Relaxed structures from a DFT study of gaseous HfCl4; name: hafnium tetrachloride

They can include metastable forms and fragments. An ion may have rearranged or come apart. Learned potentials proposed many of the starting structures.

The cation of HfCl4 (4 Cl and 1 Hf atoms, charge +1, doublet), relaxed in ωB97X-D3(BJ):
5
pbc="F F F"
Hf 0.231 -0.105 0.183
Cl 0.563 -2.314 0.569
Cl -0.45 0.488 -2.037
Cl 1.707 1.303 1.171
Cl -2.051 0.628 0.115

The anion of HfCl4 (4 Cl and 1 Hf atoms, charge -1, doublet), relaxed in ωB97X-D3(BJ):
5
pbc="F F F"
Hf -0.002 0.004 0.001
Cl 1.319 -2.003 -0.241
Cl -0.265 0.419 -2.364
Cl 1.155 0.836 1.951
Cl -2.207 0.745 0.653
